Relaxed structures: V3Ni on amorphous ZrO2

The learned potential PET-MAD made the oxide and the electrode by melting and quenching. DFT then relaxed the atoms toward forces of 0.1 eV/Å.

A periodic stack of oxide and electrode (Ni23O84V70Zr42), relaxed in r2SCAN:
219
Lattice="10.5 0 0 0 10.5 0 0 0 25.4655" pbc="T T T"
Zr 1.329 6.015 0.265
Zr 9.713 9.343 0.63
O 8.352 7.646 0.716
Zr 10.345 2.354 0.762
Zr 7.08 1.035 0.931
O 5.529 2.67 1.079
O 0.743 4.263 1.054
O 0.555 0.361 1.238
O 3.749 0.396 1.211
O 8.276 2.791 1.336
O 0.512 7.733 1.251
O 5.31 8.102 1.262
Zr 6.972 4.375 1.747
O 5.061 5.549 1.759
O 8.03 9.853 1.757
O 2.949 2.821 1.926
O 2.367 6.014 2.155
O 2.864 8.667 2.337
Zr 7.359 7.934 2.399
Zr 2.196 0.085 2.49
O 7.862 5.905 2.694
O 0.246 2.487 2.833
Zr 4.179 7.117 2.804
O 6.215 0.894 2.865
Zr 1.65 4.095 3.039
Zr 4.65 2.388 3.134
Zr 1.164 7.528 3.26
O 6.114 3.763 3.523
O 0.316 5.678 3.667
O 8.973 7.978 3.741
O 0.854 9.518 3.699
O 5.869 7.57 3.845
O 3.193 1.008 4.001
O 8.919 0.586 4.074
O 3.462 3.992 4.159
O 8.612 3.948 4.42
Zr 9.001 5.975 4.516
O 2.858 7.148 4.474
Zr 9.835 2.377 4.735
Zr 6.926 0.492 4.753
O 1.12 3.425 4.993
O 5.372 1.935 5.143
Zr 9.921 9.634 5.186
O 5.376 9.676 5.255
O 7.048 5.878 5.485
Zr 6.675 3.755 5.591
O 0.271 7.692 5.686
O 7.863 9.319 5.793
Zr 3.921 0.402 5.934
O 7.856 1.971 5.903
O 0.193 0.916 6.01
Zr 6.221 7.813 5.995
Zr 2.822 3.828 6.073
O 2.541 9.512 6.229
Zr 2.432 7.528 6.515
O 4.856 4.234 6.704
O 1.97 5.467 6.817
O 4.538 7.151 6.991
O 3.214 2.094 7.066
Ni 8.245 5.569 7.068
V 9.878 7.542 7.428
Ni 9.535 3.537 7.707
V 8.334 9.563 7.683
V 10.353 1.172 7.836
V 7.757 1.346 7.762
V 0.331 5.45 7.83
Ni 5.472 0.22 8.105
V 4.947 2.611 8.125
V 5.474 5.548 8.184
Ni 2.851 9.755 8.204
Ni 7.139 3.613 8.273
Ni 7.311 7.358 8.274
V 2.315 1.493 8.749
Ni 2.715 5.499 8.872
Ni 1.479 7.768 8.883
V 4.463 7.942 8.899
Ni 0.338 9.766 8.951
V 1.058 3.39 9.419
V 8.613 5.295 9.419
V 6.659 9.33 9.611
V 8.898 2.742 9.772
V 9.107 7.962 9.775
Ni 6.564 1.589 9.921
Ni 3.893 3.36 9.976
V 8.727 0.058 10.095
V 0.55 6.029 10.127
V 4.42 0.452 10.198
V 6.291 3.979 10.437
V 6.677 6.737 10.378
V 4.415 5.762 10.505
V 2.408 9.823 10.594
V 0.336 1.118 10.799
Ni 2.592 7.226 10.87
Ni 2.328 4.763 11.211
V 4.891 8.405 11.338
V 0.336 8.699 11.332
V 2.481 2.11 11.518
V 10.427 3.812 11.485
V 8.358 2.063 11.84
Ni 9.171 6.365 11.788
V 6.591 0.024 12.015
V 7.792 4.429 12.04
V 7.865 8.358 11.959
V 5.513 2.167 12.359
Ni 6.133 6.091 12.47
V 9.304 10.404 12.626
V 3.889 0.035 12.679
V 0.836 6.284 12.691
V 4.516 4.076 12.785
V 3.625 6.248 12.97
V 2.365 8.434 12.959
V 1.371 0.059 13.249
V 1.742 4.176 13.391
V 0.146 2.075 13.514
Ni 5.731 8.379 13.466
V 9.471 4.285 13.837
V 10.183 8.187 13.754
V 7.757 1.687 13.975
V 8.187 6.435 14.116
V 2.911 2.112 14.154
V 5.562 0.057 14.403
V 7.817 9.13 14.429
V 6.824 4.198 14.495
V 5.271 6.397 14.69
Ni 3.779 8.347 14.872
V 2.309 6.484 14.988
V 9.759 10.473 15.132
V 5.243 2.355 15.203
V 3.711 4.337 15.307
Ni 1.448 8.987 15.387
V 3.319 0.212 15.534
V 0.167 5.873 15.569
V 1.033 3.619 15.659
Ni 9.332 2.456 15.761
V 7.355 0.519 16.087
V 1.099 1.134 16.137
V 6.999 6.864 16.121
V 9.476 7.743 16.211
Ni 5.667 8.852 16.212
Ni 5.841 4.724 16.529
V 8.711 5.069 16.688
V 7.258 2.803 16.789
V 3.126 2.327 16.986
V 4.161 6.529 16.961
V 5.401 0.406 17.243
V 1.561 7.537 17.288
Ni 0.194 9.661 17.274
V 2.306 5 17.373
V 3.359 9.017 17.428
V 8.159 9.062 17.39
V 9.206 0.997 17.746
Ni 0.203 3.049 17.739
O 6.859 3.112 18.564
O 8.623 5.34 18.746
O 4.848 5.547 18.671
Zr 6.813 6.559 18.934
O 3.636 2.287 19.014
O 5.724 0.537 19.074
O 7.455 8.492 19.122
O 2.13 5.027 19.286
Zr 0.114 5.77 19.307
O 1.306 7.481 19.298
O 8.615 1.4 19.494
Zr 5.172 3.621 19.547
O 3.216 9.097 19.468
O 0.02 3.596 19.634
Zr 0.896 9.55 19.634
Zr 3.431 6.858 19.671
Zr 8.442 3.44 19.846
Zr 3.945 0.372 20.071
O 1.718 0.885 20.113
Zr 7.434 10.325 20.084
Zr 1.939 3.001 20.205
O 5.391 7.307 20.403
O 9.503 9.471 20.35
O 6.755 4.781 20.546
O 3.745 4.08 20.947
O 5.98 2.442 21.237
O 10.22 5.901 21.239
O 5.641 10.036 21.409
O 3.106 6.716 21.744
O 3.501 1.167 21.88
O 8.845 3.248 21.859
O 1.089 8.934 21.898
O 8.007 0.301 22.14
O 1.48 3.606 22.175
Zr 5.726 7.993 22.265
Zr 9.525 9.355 22.339
O 7.794 8.071 22.391
Zr 6.491 4.146 22.575
Zr 3.201 4.761 22.794
O 0.008 0.64 22.921
Zr 5.459 1.171 22.909
Zr 10.173 4.804 22.95
O 8.078 5.33 23.034
O 5.171 5.703 23.021
O 4.122 8.906 23.147
Zr 2.293 7.932 23.171
Zr 8.856 1.81 23.331
Zr 1.998 0.812 23.373
O 4.575 3.198 23.443
O 1.571 5.94 23.587
O 6.942 2.406 23.763
O 9.668 8.589 24.231
O 3.949 0.924 24.282
O 9.911 3.205 24.327
Zr 8.133 6.944 24.307
O 6.111 7.659 24.312
O 2.084 9.649 24.446
O 9.944 5.941 24.678
O 6.088 0.013 24.934
O 1.748 2.108 24.89
O 3.35 4.718 25.037
O 3.212 7.383 25.102
O 8.941 0.805 25.256
Zr 5 6.198 25.284
Zr 4.242 9.455 25.329
O 6.88 5.33 25.381
Zr 3.684 2.648 25.462

A periodic stack of oxide and electrode (Ni23O84V70Zr42), relaxed in r2SCAN:
219
Lattice="10.5 0 0 0 10.5 0 0 0 25.1418" pbc="T T T"
O 7.801 9.658 0.049
Zr 1.65 3.387 0.413
Zr 6.649 5.365 0.371
Zr 9.061 2.997 0.617
O 2.886 1.689 0.731
Zr 9.253 8.679 1.026
O 10.345 4.663 1.143
O 3.118 6.581 1.146
O 0.513 9.799 1.129
O 0.294 2.05 1.208
O 0.215 7.171 1.166
O 7.984 1.417 1.253
O 5.57 1.384 1.586
O 7.71 4.201 1.792
Zr 2.051 8.301 1.758
O 3.455 9.87 1.948
O 2.787 3.903 2.05
O 5.615 5.693 2.257
O 8.412 7.257 2.416
Zr 3.877 2.051 2.535
O 8.903 9.825 2.742
Zr 0.319 0.533 2.79
Zr 9.994 5.941 2.806
Zr 3.605 5.549 2.903
O 6.309 9.464 2.975
Zr 7.29 0.845 3.09
O 9.301 1.863 3.316
O 1.426 6.119 3.364
O 2.126 1.343 3.533
O 3.366 7.716 3.504
O 1.088 9.046 3.461
O 4.844 3.646 3.612
Zr 6.8 4.564 3.635
Zr 4.419 9.46 3.842
O 9.061 4.631 4.141
Zr 7.757 8.38 4.06
O 4.812 0.977 4.166
O 7.139 2.539 4.386
O 9.802 7.365 4.466
O 7.128 6.373 4.706
Zr 1.536 7.671 4.849
O 7.873 10.303 5.018
O 0.11 0.609 5.091
O 3.492 5.695 5.103
Zr 9.326 2.606 5.17
O 5.663 8.434 5.23
O 2.86 9.638 5.518
Zr 5.321 2.498 5.646
Zr 2.004 1.149 5.707
O 0.692 3.135 5.777
O 6.005 4.446 5.83
O 3.289 2.79 5.86
Zr 8.954 6.12 5.972
Zr 5.25 6.485 6.012
O 0.64 5.987 6.084
Zr 2.146 4.551 6.281
O 8.236 8.23 6.271
Zr 9.572 9.946 6.494
O 8.642 4.125 6.577
O 0.712 8.532 6.573
O 5.877 0.737 6.7
V 6.626 9.454 6.75
O 9.049 1.491 7.013
V 2.409 9.123 7.518
V 6.855 4.277 7.627
V 7.27 1.491 7.861
Ni 3.479 2.578 7.947
V 0.464 6.948 7.937
V 9.929 3.931 8.02
V 4.719 0.306 8.244
Ni 3.58 6.843 8.248
V 8.085 8.013 8.214
Ni 1.907 0.687 8.317
V 6.27 6.466 8.542
Ni 1.891 4.993 8.63
V 5.199 8.559 8.711
V 9.914 1.264 8.806
V 4.455 4.575 8.88
Ni 0.236 9.576 9.128
Ni 1.321 2.837 9.247
V 8.802 5.922 9.215
Ni 8.306 3.313 9.386
V 7.494 9.997 9.383
V 5.699 2.441 9.643
V 1.765 7.456 9.707
Ni 2.922 9.692 9.883
V 3.35 1.772 10.295
V 6.681 4.885 10.324
V 0.094 5.06 10.327
V 9.795 7.807 10.362
V 7.565 1.37 10.693
V 2.867 5.514 10.709
V 5 6.683 10.747
Ni 10.046 2.394 10.8
V 5.215 10.024 10.806
V 7.245 7.842 10.89
V 1.451 0.89 10.959
V 9.486 10.474 11.203
V 1.706 3.65 11.572
V 4.469 3.899 11.567
Ni 1.05 9.109 11.566
V 8.656 3.845 11.748
V 3.209 8.091 11.651
V 8.876 6.268 12.113
Ni 5.132 1.37 12.152
Ni 6.644 3.093 12.216
V 1.114 6.634 12.299
V 3.165 10.198 12.626
V 6.513 5.629 12.668
Ni 9.513 8.626 12.683
V 5.463 8.256 12.821
V 7.088 10.078 12.821
Ni 10.437 4.823 13.114
V 3.746 6.037 13.052
V 8.533 1.252 13.193
V 2.956 1.929 13.193
V 0.189 2.45 13.255
V 0.584 0.231 13.687
Ni 7.657 7.619 13.655
V 5.05 4.115 13.962
V 2.325 4.125 14.069
V 1.181 8.706 14.131
V 8.13 3.691 14.306
V 6.354 2.055 14.383
Ni 9.831 6.821 14.392
V 3.566 8.227 14.419
V 4.939 0.231 14.474
Ni 5.692 6.584 14.705
V 9.057 9.419 14.938
V 1.528 6.301 14.986
Ni 6.271 8.837 15.037
V 10.384 4.163 15.321
V 1.35 2.07 15.449
V 7.996 5.778 15.397
V 9.286 1.59 15.646
V 3.972 2.672 15.553
V 2.868 10.453 15.55
Ni 7.193 0.311 15.741
Ni 6.209 4.323 15.902
V 3.855 5.759 15.911
Ni 10.408 8.048 16.354
Ni 0.696 10.27 16.41
V 7.899 7.818 16.501
V 4.635 8.633 16.604
V 2.296 7.972 16.674
V 2.176 4.219 16.79
V 6.893 2.43 16.982
V 8.813 3.692 17.14
V 10.275 5.893 17.079
Ni 5.844 6.458 17.099
V 4.93 0.888 17.234
V 8.78 10.096 17.36
V 2.592 1.812 17.459
V 4.638 3.868 17.712
V 10.409 1.434 17.944
O 1.199 5.14 18.138
O 4.837 9.621 18.275
O 8.161 8.499 18.392
O 5.814 2.215 18.626
O 2.013 7.858 18.635
O 9.761 3.037 18.662
Zr 2.809 9.858 18.897
Zr 3.147 6.008 19.003
Zr 6.213 8.173 19.041
Zr 10.403 8.58 19.09
O 9.448 0.101 19.248
O 1.821 1.491 19.281
O 9.943 6.524 19.481
O 4.702 4.38 19.636
Zr 3.913 2.332 19.798
Zr 0.065 4.532 19.771
O 6.928 6.549 20.139
O 4.458 7.281 20.057
Zr 6.787 3.463 20.226
O 6.608 9.852 20.396
O 1.32 9.61 20.503
O 3.682 0.301 20.61
O 1.919 5.159 20.558
O 8.603 4.516 20.748
Zr 8.504 0.07 21.162
O 8.102 2.08 21.171
Zr 8.684 6.636 21.204
O 9.474 8.547 21.182
O 5.486 2.136 21.258
Zr 1.506 1.142 21.369
O 0.364 3.099 21.412
O 2.903 2.767 21.619
Zr 5.419 6.463 21.665
O 6.214 4.484 21.936
Zr 5.271 10.392 21.852
O 10.232 0.46 22.173
O 10.118 5.542 22.448
Zr 1.764 4.453 22.474
O 5.015 8.434 22.495
Zr 9.083 3.371 22.61
O 3.835 5.392 22.623
O 7.258 7.083 22.554
O 2.08 7.442 22.557
Zr 0.877 8.93 22.659
O 7.11 10.272 22.868
Zr 4.732 3.308 22.992
O 2.228 0.069 23.065
O 4.851 1.25 23.622
O 8.113 2.163 23.997
O 0.14 3.32 23.99
O 2.887 3.417 23.955
O 10.096 8.075 23.967
Zr 6.648 8.341 24.069
Zr 3.233 6.835 24.209
O 8.431 4.649 24.354
O 1.587 5.523 24.352
Zr 10.025 6.049 24.529
O 5.34 6.724 24.537
O 5.697 3.842 24.666
O 2.534 8.668 24.848
Zr 3.45 0.031 24.889
Zr 6.698 0.875 24.891
O 5.284 9.677 24.907
O 7.987 7.026 25.116

A periodic stack of oxide and electrode (Ni23O84V70Zr42), relaxed in r2SCAN:
219
Lattice="10.5 0 0 0 10.5 0 0 0 25.371" pbc="T T T"
Zr 4.586 0.519 0.002
O 5.508 2.365 0.086
O 2.979 2.078 0.228
Zr 7.503 9.307 0.164
Zr 7.664 2.068 0.278
Zr 3.939 4.079 0.347
O 9.438 3.196 0.44
O 1.728 8.194 0.484
O 5.697 5.25 0.565
O 9.641 8.706 0.794
O 0.869 0.632 0.86
O 8.659 0.437 1.016
O 2.862 5.604 1.138
O 6.159 0.168 1.293
O 3.457 10.258 1.463
O 8.095 5.63 1.647
O 0.215 5.814 1.732
O 1.259 3.241 1.788
O 7.354 2.963 2.046
O 4.625 8.037 2.037
O 7.339 8.234 2.001
Zr 6.021 6.608 2.104
Zr 9.331 7.258 2.222
Zr 2.504 1.615 2.275
Zr 2.404 8.63 2.337
O 3.932 3.447 2.375
Zr 10.042 0.009 2.49
Zr 9.338 3.831 2.49
Zr 2.121 4.872 2.944
Zr 5.35 9.757 3.039
O 0.279 8.535 3.069
Zr 5.712 2.503 3.214
O 1.616 0.029 3.281
O 9.921 1.919 3.259
O 4.241 1.017 3.426
O 2.315 6.903 3.381
O 6.668 0.86 3.91
O 0.303 4.37 3.981
O 5.952 6.211 3.986
O 8.186 4.122 4.221
O 3.672 9.06 4.225
O 2.26 2.32 4.319
O 8.983 7.037 4.269
O 9.234 10.116 4.415
O 6.427 8.932 4.534
O 3.088 5.047 4.813
O 5.392 3.295 4.926
Zr 0.399 2.321 5.137
Zr 2.782 0.209 5.199
Zr 10.192 8.484 5.322
Zr 9.582 5.339 5.39
Zr 2.821 7.083 5.372
Zr 7.535 10.414 5.516
O 0.796 6.565 5.691
Zr 6.559 7.269 5.676
O 1.709 8.892 5.794
O 0.924 0.652 6.092
Zr 7.003 3.703 6.126
Zr 3.51 3.557 6.202
O 3.89 1.493 6.326
O 9.467 3.392 6.287
O 7.692 5.656 6.376
O 4.62 7.252 6.39
O 8.187 8.509 6.447
O 7.524 1.735 6.45
O 1.48 3.458 6.499
O 5.227 4.512 7.086
V 0.537 6.43 7.64
V 1.058 9.647 7.609
V 4.725 8.697 7.749
V 9.046 2.147 7.794
V 0.207 4.064 7.798
V 4.555 0.939 8.021
V 9.363 8.028 8.052
V 7.037 9.185 8.071
V 4.542 6.03 8.178
V 6.834 1.246 8.293
V 8.213 5.894 8.25
Ni 9.151 10.429 8.575
V 5.354 3.495 8.756
Ni 0.592 1.298 8.941
Ni 2.551 2.708 9.06
V 2.471 5.105 9.093
V 2.704 10.43 9.074
V 8.027 3.524 9.182
V 3.078 7.801 9.198
V 6.041 7.541 9.518
Ni 0.822 7.611 9.693
V 0.109 3.407 10.089
V 9.857 5.685 10.064
V 6.886 5.346 10.272
V 0.113 9.691 10.254
V 8.539 7.826 10.431
V 5.087 9.741 10.422
Ni 7.51 9.954 10.383
V 8.878 1.443 10.507
V 3.909 1.667 10.639
V 6.283 1.92 10.802
V 4.306 4.294 10.769
Ni 1.92 5.974 11.12
V 2.624 9.091 11.167
V 1.311 1.111 11.293
V 4.301 6.826 11.313
Ni 2.085 3.505 11.365
Ni 8.346 3.751 11.573
V 0.12 7.66 12.114
V 6.437 7.838 12.13
Ni 8.439 6.106 12.165
V 0.16 4.94 12.413
V 6.011 5.177 12.448
V 9.434 10.179 12.378
Ni 10.259 2.547 12.474
V 4.13 0.552 12.722
Ni 6.616 10.271 12.659
Ni 2.397 7.37 12.918
V 5.51 2.657 12.988
V 1.64 9.829 12.985
V 8.071 1.654 13.134
V 3.277 4.806 13.068
V 2.47 2.22 13.341
V 4.307 8.929 13.323
Ni 8.496 8.254 13.391
V 8.328 4.087 13.938
V 0.322 0.969 14.184
V 4.445 6.666 14.169
V 9.677 6.245 14.309
V 7.094 6.339 14.279
V 0.651 3.72 14.534
Ni 5.491 4.462 14.714
V 1.514 6.037 14.712
V 6.307 8.547 14.698
V 0.219 8.851 14.803
V 5.873 0.315 14.883
V 8.475 10.226 15.041
Ni 2.565 8.218 15.075
V 2.938 0.085 15.249
V 4.268 2.271 15.26
Ni 9.237 2.23 15.445
V 6.914 2.479 15.412
Ni 3.221 4.386 15.437
Ni 1.967 2.301 15.837
V 8.459 7.584 15.936
Ni 0.443 0.351 16.404
V 9.736 4.724 16.352
V 7.329 4.951 16.35
Ni 4.49 9.021 16.374
Ni 5.809 6.837 16.537
V 3.404 6.786 16.738
V 0.715 6.98 16.658
V 1.49 4.579 17.014
Ni 2.059 9.181 17.13
V 5.586 1.324 17.228
V 5.104 4.006 17.177
V 0.103 2.487 17.339
V 9.617 8.964 17.309
V 6.887 9.17 17.286
V 8.49 0.836 17.404
V 2.749 1.023 17.617
V 7.698 3.046 17.73
Ni 8.084 6.672 17.968
O 1.861 6.179 18.152
O 4.465 1.004 18.783
O 9.539 1.874 18.841
O 2.242 10.032 18.911
O 4.57 4.116 19.017
Zr 4.269 9.22 19.011
O 10.175 8.653 19.176
O 6.35 9.262 19.154
Zr 0.271 0.11 19.305
O 7.357 3.44 19.503
Zr 3.417 5.722 19.559
Zr 0.226 6.7 19.551
Zr 5.552 2.518 19.926
O 4.583 7.391 19.955
Zr 8.127 8.57 19.99
Zr 0.342 3.186 20.067
O 9.819 4.96 20.107
O 7.177 6.373 20.127
O 1.89 4.44 20.618
O 1.885 7.342 20.671
O 1.098 1.363 20.775
O 9.119 10.304 20.878
Zr 8.008 4.644 20.988
O 9.46 7.329 21.219
O 3.879 9.929 21.192
O 3.957 2.557 21.444
O 6.438 1.15 21.519
O 4.117 5.466 21.508
O 9.166 2.845 21.6
O 6.213 3.866 21.615
Zr 5.732 6.67 21.589
O 7.012 8.503 21.882
Zr 2.707 1.041 21.968
Zr 8.728 1.048 22.367
Zr 2.485 8.047 22.421
Zr 5.552 9.826 22.472
Zr 2.715 4.343 22.584
O 7.499 5.872 22.75
O 4.518 7.955 22.689
O 1.837 2.491 23.108
Zr 5.747 2.598 23.092
Zr 8.943 7.483 23.12
O 1.969 9.943 23.249
O 4.4 0.916 23.367
O 2.4 6.28 23.394
O 0.494 7.885 23.59
O 4.351 3.991 23.734
O 8.893 9.446 23.786
O 7.217 0.965 23.886
O 10.199 1.139 23.881
O 7.36 3.539 24.117
O 9.65 5.901 24.436
O 5.66 9.453 24.494
O 1.722 4.342 24.648
Zr 0.333 9.712 24.634
O 7.469 7.393 24.789
Zr 7.693 5.342 24.928
Zr 0.874 2.504 25.038
Zr 1.13 6.303 25.111

A periodic stack of oxide and electrode (Ni23O84V70Zr42), relaxed in r2SCAN:
219
Lattice="10.5 0 0 0 10.5 0 0 0 25.3487" pbc="T T T"
O 6.093 3.793 0.015
Zr 7.824 5.105 0.05
Zr 7.323 8.537 0.008
O 8.098 10.466 0.092
O 8.697 2.889 0.18
Zr 6.979 1.735 0.397
Zr 4.555 5.442 0.393
O 2.579 5.613 0.41
O 8.594 7.071 0.993
O 4.337 7.509 0.974
O 0.089 1.269 1.062
O 0.625 3.819 1.196
O 10.34 9.118 1.344
O 2.732 9.84 1.621
O 0.601 6.626 1.735
O 5.494 1.33 1.883
O 6.008 5.807 1.947
O 6.525 8.864 1.891
O 3.772 4.041 2.01
O 8.399 4.479 1.979
Zr 1.901 5.08 2.211
O 7.934 1.524 2.305
Zr 9.583 2.757 2.372
Zr 1.069 0.03 2.451
Zr 5.118 7.528 2.859
Zr 9.683 7.7 2.877
Zr 4.279 2.377 3.168
O 2.478 1.428 3.313
O 3.199 6.781 3.321
Zr 6.797 10.484 3.268
Zr 7.11 4.911 3.447
O 0.561 3.842 3.655
O 8.482 9.177 3.699
O 10.372 1.283 3.76
O 0.583 9.103 3.899
O 8.462 6.353 4.068
O 5.743 3.609 4.162
O 5.444 9.053 4.175
O 0.478 6.534 4.329
O 8.441 3.607 4.523
O 5.843 6.323 4.539
O 5.316 1.083 4.597
O 3.15 3.499 4.785
Zr 2.054 7.793 4.795
Zr 1.434 2.334 4.919
O 7.818 0.723 4.995
Zr 9.956 4.947 5.168
Zr 9.566 10.219 5.325
O 2.955 9.51 5.501
Zr 4.477 4.973 5.572
Zr 6.83 2.388 5.761
O 3.235 6.561 5.945
Zr 7.446 7.054 5.877
Zr 4.903 9.93 6.022
O 0.805 0.65 6.061
O 0.574 3.673 6.277
O 9.017 8.488 6.416
O 5.091 3.227 6.645
O 8.955 5.811 6.668
O 6.203 8.418 6.669
O 6.115 0.793 7.165
V 1.76 9.809 7.171
V 0.147 8.132 7.621
V 2.832 7.116 7.673
V 6.163 4.517 7.841
Ni 10.114 0.789 7.92
V 3.707 2.774 7.865
Ni 8.598 2.844 7.998
V 0.631 2.915 8.014
V 5.639 7.366 8.211
V 8.223 8.814 8.247
V 7.593 0.654 8.442
V 8.114 5.644 8.363
Ni 3.878 9.152 8.506
Ni 1.065 5.92 8.626
V 4.868 0.874 8.732
Ni 3.781 5.259 8.688
V 2.361 0.709 9.222
V 2.223 3.732 9.64
Ni 4.912 3.303 9.73
Ni 6.093 9.269 9.725
V 9.715 7.219 9.846
V 1.838 8.514 9.77
V 10.413 9.924 9.761
V 7.437 3.225 9.878
V 10.176 4.269 9.926
V 5.84 5.517 10.03
Ni 3.838 7.272 10.035
Ni 7.333 7.376 10.081
Ni 8.989 1.456 10.268
V 6.179 1.079 10.693
V 0.839 1.878 10.707
Ni 8.126 5.198 10.866
V 1.568 6.162 10.856
V 8.379 9.591 10.87
V 4.133 9.766 10.89
V 3.546 2.025 11.172
V 3.822 4.963 11.47
Ni 5.338 7.611 11.747
V 0.153 8.356 11.831
V 2.006 10.305 11.771
V 9.727 3.038 12.029
V 5.937 3.292 11.961
V 1.745 3.985 12.155
Ni 10.065 5.568 12.167
V 8.225 7.124 12.282
V 2.704 7.742 12.371
V 6.557 9.52 12.4
V 7.685 1.455 12.485
Ni 6.257 5.566 12.505
V 10.054 0.434 12.682
V 4.851 0.945 13.036
V 8.121 4.215 13.219
V 2.052 1.78 13.268
V 4.29 3.519 13.594
V 4.037 9.035 13.639
V 9.046 8.742 13.73
V 4.444 6.413 13.753
V 0.642 6.718 13.782
Ni 6.51 7.692 13.937
Ni 2.469 5.365 13.998
V 1.123 9.342 14.05
V 0.074 3.943 14.231
Ni 6.597 2.582 14.432
Ni 7.48 0.176 14.468
Ni 9.002 2.092 14.505
V 8.841 6.078 14.84
V 6.364 5.22 14.916
Ni 0.714 1.258 15.125
V 2.967 0.235 15.251
V 2.306 3.335 15.261
V 2.34 7.599 15.349
V 5.469 9.994 15.312
V 9.491 10.26 15.601
V 4.528 2.11 15.691
V 8.472 4.067 15.923
V 4.955 7.424 15.943
Ni 10.368 7.818 15.857
V 7.774 8.06 15.861
V 0.833 5.197 16.179
V 3.939 5.283 16.207
Ni 5.987 3.713 16.647
V 7.546 1.931 16.652
V 0.002 2.76 16.705
V 0.928 9.681 16.878
Ni 7.383 10.202 16.936
V 3.271 8.916 17.131
V 2.277 1.494 17.219
V 6.876 6.197 17.172
V 4.691 0.65 17.526
V 3.595 3.913 17.629
V 9.539 6.352 17.572
V 5.877 8.619 17.615
V 9.054 8.704 17.97
O 7.842 2.158 18.546
O 0.58 2.297 18.486
O 8.09 5.547 18.732
O 0.304 9.384 18.739
O 3.005 8.134 18.915
O 2.968 0.885 18.986
O 0.375 6.04 19.047
Zr 4.412 6.374 19.098
O 5.445 0.901 19.343
Zr 7.001 3.864 19.256
O 2.507 4.116 19.348
O 4.932 4.17 19.334
Zr 7.456 0.356 19.418
O 5.601 8.37 19.469
Zr 0.53 4.081 19.599
Zr 0.848 0.663 19.771
Zr 7.312 7.14 19.846
Zr 1.123 7.772 19.802
O 8.4 8.934 19.929
Zr 4.092 9.775 20.036
Zr 3.843 2.543 20.093
O 9.389 0.927 20.414
O 8.91 3.837 20.643
O 2.121 9.655 20.841
O 5.714 6.268 20.989
O 1.738 2.03 21.06
O 6.524 2.89 21.214
O 2.656 6.857 21.229
O 7.125 0.091 21.519
O 4.179 0.937 21.486
O 0.718 4.848 21.539
O 0.202 8.334 21.594
O 8.405 6.822 21.656
O 4.702 8.88 21.846
O 3.77 3.552 21.901
Zr 8.395 1.918 21.98
Zr 8.743 9.006 22.079
Zr 9.254 5.067 22.311
Zr 2.438 5.22 22.619
Zr 2.201 8.477 22.62
Zr 5.478 7.139 22.83
Zr 2.682 1.746 22.937
Zr 5.472 0.073 22.958
O 9.345 0.204 23.001
O 9.666 3.047 23.011
Zr 5.656 3.477 23.048
O 7.438 4.621 23.25
O 6.899 8.669 23.184
O 1.277 6.608 23.493
O 3.208 10.22 23.519
O 6.957 1.715 23.581
O 4.531 5.231 23.589
O 1.922 3.586 23.785
O 3.722 7.621 23.791
O 4.524 1.937 23.866
O 1.024 1.187 24.078
O 9.267 8.385 24.204
O 9.678 5.357 24.452
O 1.342 8.877 24.578
Zr 0.231 2.961 24.757
O 6.425 6.639 24.757
O 5.446 9.852 24.917
Zr 10.156 10.276 24.865
Zr 0.175 7.134 25.157
Zr 3.562 9.133 25.335
